Relaxed structures from a DFT study of rutile TiO2 with 2 Sc for Ti and 1 O vacancy in 8 formula units; lowest arrangement found, (001) film at 0% biaxial strain

They can include metastable forms, forms that only their symmetry keeps from distorting, and reference structures, such as a clean host or a free molecule. Many lattices were held, and may come from another functional. Learned potentials proposed many of the starting structures, and made any amorphous part.

A crystal, started in the rutile structure (Sc2Ti6O15), relaxed in PBEsol while clamped as a (001) film:
{"group": "Imm2", "cell": {"a": 6.357, "b": 12.181, "c": 6.787}, "sites": [["O", "2a", 0, 0, 0.2969], ["O", "2a", 0, 0, 0.6808], ["O", "2b", 0, 0.5, 0.3181], ["O", "4d", 0, 0.2439, 0.2905], ["O", "4d", 0, 0.2464, 0.6642], ["O", "8e", 0.1961, 0.3862, 0.9854], ["O", "8e", 0.2069, 0.116, 0.9944], ["Sc", "4d", 0, 0.2505, 0.9723], ["Ti", "2a", 0, 0, 0.0239], ["Ti", "2b", 0, 0.5, 0.0509], ["Ti", "4d", 0, 0.1173, 0.503], ["Ti", "4d", 0, 0.3536, 0.4591]]}

A crystal, started in the rutile structure (Sc2Ti6O15), relaxed in r2SCAN+rVV10 while clamped as a (001) film:
{"group": "Imm2", "cell": {"a": 6.357, "b": 12.226, "c": 6.761}, "sites": [["O", "2a", 0, 0, 0.296], ["O", "2a", 0, 0, 0.6821], ["O", "2b", 0, 0.5, 0.3166], ["O", "4d", 0, 0.2448, 0.2912], ["O", "4d", 0, 0.2455, 0.665], ["O", "8e", 0.1963, 0.3863, 0.9839], ["O", "8e", 0.2073, 0.116, 0.9956], ["Sc", "4d", 0, 0.2505, 0.9733], ["Ti", "2a", 0, 0, 0.0215], ["Ti", "2b", 0, 0.5, 0.0486], ["Ti", "4d", 0, 0.1173, 0.5021], ["Ti", "4d", 0, 0.3542, 0.4609]]}

A crystal, started in the rutile structure (Sc2Ti6O15), relaxed in LDA while clamped as a (001) film:
{"group": "Imm2", "cell": {"a": 6.312, "b": 12.099, "c": 6.689}, "sites": [["O", "2a", 0, 0, 0.2964], ["O", "2a", 0, 0, 0.6843], ["O", "2b", 0, 0.5, 0.3202], ["O", "4d", 0, 0.2426, 0.2902], ["O", "4d", 0, 0.2463, 0.6653], ["O", "8e", 0.1962, 0.3863, 0.9857], ["O", "8e", 0.2071, 0.1162, 0.9938], ["Sc", "4d", 0, 0.2506, 0.9734], ["Ti", "2a", 0, 0, 0.0178], ["Ti", "2b", 0, 0.5, 0.0507], ["Ti", "4d", 0, 0.1172, 0.5014], ["Ti", "4d", 0, 0.3535, 0.4599]]}
